Relaxed crystal structures

Li3Cr2O5 (C2/m), relaxed in r2SCAN+U:
{"group": "C2/m", "cell": {"a": 5.072, "b": 14.162, "c": 5.063, "beta": 111.96}, "sites": [["Cr", "4g", 0, 0.0994, 0], ["Cr", "4h", 0, 0.1981, 0.5], ["Li", "2b", 0, 0.5, 0], ["Li", "2c", 0, 0, 0.5], ["Li", "4h", 0, 0.4085, 0.5], ["Li", "4g", 0, 0.3019, 0], ["O", "4i", 0.2401, 0, 0.2274], ["O", "8j", 0.2188, 0.1088, 0.7524], ["O", "8j", 0.2407, 0.2008, 0.2722]]}
